Relaxed surfaces of Mn5V3Si16 (P21/m)

Miller indices refer to the conventional cell with roughly a = 6.1 Å, b = 7.5 Å, c = 12.3 Å, beta = 90.0°. A slab's termination, or an adsorbate's site, needn't be the most stable one. Unless it was free, the lattice is the bulk crystal's, which may come from another functional.

A (011) slab (20 Mn, 64 Si and 12 V atoms, net moment 21.3 μB), relaxed in r2SCAN with the first 36 atoms held:
96
Lattice="6.1523 0 0 0.0026 14.3629 0 0 0 27.0123" pbc="T T F"
Si 5.381 10.052 11.245
Si 2.309 10.063 11.252
V 0.758 11.987 11.513
Mn 3.856 11.993 11.51
Si 5.383 13.948 11.748
Si 2.309 13.951 11.76
Si 3.843 1.572 12.039
Si 0.769 1.574 12.051
Mn 2.297 3.53 12.289
V 5.394 3.535 12.286
Si 3.843 5.46 12.547
Si 0.771 5.47 12.554
Si 2.303 7.439 12.854
Si 5.386 7.446 12.864
Mn 0.759 9.395 13.09
V 3.853 9.392 13.092
Si 2.309 11.334 13.342
Si 5.381 11.336 13.354
Si 0.757 13.306 13.658
Si 3.857 13.315 13.671
V 2.305 0.89 13.896
Mn 5.383 0.912 13.882
Si 0.769 2.843 14.136
Si 3.843 2.852 14.143
Si 5.395 4.834 14.443
Si 2.295 4.841 14.458
Mn 0.772 6.794 14.673
Mn 3.843 6.774 14.685
Si 2.303 8.705 14.936
Si 5.386 8.7 14.926
Si 3.85 10.698 15.241
Si 0.766 10.703 15.251
Mn 2.309 12.629 15.492
Mn 5.38 12.609 15.504
Si 0.755 0.206 15.734
Si 3.855 0.199 15.719
Si 0.764 9.141 7.382
Si 3.854 9.12 7.372
V 2.302 11.143 7.512
Mn 5.409 11.188 7.522
Si 0.82 13.287 7.562
Si 3.82 13.132 7.767
Si 2.143 0.922 7.971
Si 5.538 0.88 7.973
Mn 3.879 2.821 8.348
Mn 0.741 2.891 8.367
Si 5.383 4.931 8.41
Si 2.332 4.754 8.558
Si 0.718 6.893 8.738
Si 3.905 6.905 8.73
Mn 2.308 8.763 9.239
Mn 5.389 8.756 9.254
Si 0.787 10.608 9.389
Si 3.835 10.614 9.359
Si 2.27 12.636 9.618
Si 5.425 12.672 9.629
V 3.84 0.246 9.807
Mn 0.769 0.234 9.931
Si 2.293 2.178 10.132
Si 5.4 2.173 10.16
Si 0.736 4.237 10.412
Si 3.881 4.23 10.421
V 2.307 6.149 10.642
Mn 5.388 6.157 10.72
Si 0.767 8.061 10.947
Si 3.851 8.074 10.958
Si 2.305 2.199 16.037
Si 5.385 2.216 16.052
V 3.841 4.143 16.309
Mn 0.773 4.153 16.281
Si 2.293 6.083 16.533
Si 5.391 6.075 16.573
Si 0.735 8.091 16.833
Si 3.874 8.094 16.836
V 2.296 10.024 17.137
Mn 5.391 10.039 17.061
Si 0.748 11.968 17.333
Si 3.867 11.965 17.377
Si 2.344 13.973 17.602
Si 5.347 13.97 17.601
Mn 3.849 1.47 17.718
V 0.765 1.538 17.925
Si 2.319 3.444 18.225
Si 5.352 3.419 18.232
Si 0.777 5.428 18.488
Si 3.819 5.469 18.454
Mn 2.287 7.456 18.597
V 5.389 7.394 18.681
Si 0.655 9.392 19.026
Si 3.936 9.365 18.993
Si 2.296 11.428 19.23
Si 5.399 11.375 19.339
Mn 0.759 13.418 19.425
V 3.848 13.356 19.471
Si 2.458 0.998 19.642
Si 5.23 0.995 19.641

A (010) slab (20 Mn, 64 Si and 12 V atoms, net moment 16.3 μB), relaxed in r2SCAN:
96
Lattice="6.1523 0 0 0.0026 12.2702 0 0 0 28.2275" pbc="T T F"
Si 5.058 5.031 7.069
Si 2.604 5.063 7.142
Si 2.514 2.483 7.172
Si 5.18 2.479 7.188
Si 2.308 8.771 7.171
Si 5.395 8.756 7.222
Si 5.508 11.339 7.217
Si 2.192 11.333 7.26
V 3.849 0.763 8.321
V 0.765 3.805 8.343
Mn 0.777 6.861 8.277
V 3.848 6.934 8.329
Mn 0.761 0.723 8.586
Mn 3.85 10.033 8.648
Mn 0.764 10.009 8.685
Mn 3.851 3.799 8.763
Si 5.379 5.351 9.639
Si 2.288 2.263 9.67
Si 5.402 2.26 9.684
Si 2.318 5.35 9.682
Si 2.319 8.477 9.651
Si 5.371 8.48 9.698
Si 2.301 11.528 9.738
Si 5.389 11.53 9.711
Si 0.766 0.771 11.029
Si 3.848 0.787 11.024
Si 0.766 3.82 11
Si 3.852 3.807 11.041
Si 0.772 6.911 11.009
Si 3.841 6.907 10.98
Si 0.776 9.973 11.039
Si 3.843 9.98 11.033
Mn 2.301 2.294 12.245
Mn 5.391 2.296 12.243
V 2.302 5.369 12.227
Mn 5.394 5.359 12.233
V 5.387 8.432 12.248
Mn 2.301 8.434 12.261
V 2.31 11.513 12.264
Mn 5.387 11.52 12.272
Si 3.844 3.832 13.441
Si 0.77 0.768 13.456
Si 3.847 0.78 13.471
Si 0.768 3.824 13.46
Si 0.772 6.908 13.458
Si 3.848 6.902 13.472
Si 0.771 9.967 13.479
Si 3.846 9.965 13.47
Si 5.384 2.304 14.748
Si 2.309 2.305 14.758
Si 2.307 5.368 14.756
Si 5.383 5.363 14.77
Si 2.311 8.438 14.787
Si 5.387 8.446 14.767
Si 2.308 11.49 14.757
Si 5.385 11.502 14.772
Mn 0.768 0.75 15.955
V 3.845 0.758 15.964
V 0.768 3.838 15.979
Mn 3.853 3.836 15.966
Mn 0.761 6.911 15.995
V 3.853 6.901 16.001
Mn 0.763 9.974 15.985
Mn 3.854 9.976 15.982
Si 2.312 2.29 17.195
Si 5.379 2.297 17.189
Si 2.314 5.363 17.248
Si 5.383 5.359 17.219
Si 2.303 8.464 17.186
Si 5.389 8.45 17.227
Si 2.307 11.483 17.203
Si 5.389 11.5 17.198
Si 0.766 0.741 18.517
Si 3.854 0.742 18.49
Si 0.784 3.79 18.529
Si 3.837 6.921 18.545
Si 0.752 10.01 18.543
Si 3.836 3.793 18.577
Si 0.776 6.919 18.588
Si 3.867 10.007 18.558
Mn 5.391 2.261 19.543
Mn 2.303 8.472 19.465
Mn 2.305 2.238 19.58
Mn 5.394 11.547 19.641
V 2.307 5.336 19.899
V 5.39 8.465 19.885
V 2.305 11.507 19.907
Mn 5.378 5.409 19.951
Si 0.646 0.931 21.01
Si 3.962 0.937 20.967
Si 0.76 3.514 21.006
Si 0.975 9.791 21.04
Si 3.847 3.499 21.056
Si 3.551 7.207 21.085
Si 3.641 9.787 21.055
Si 1.097 7.24 21.159
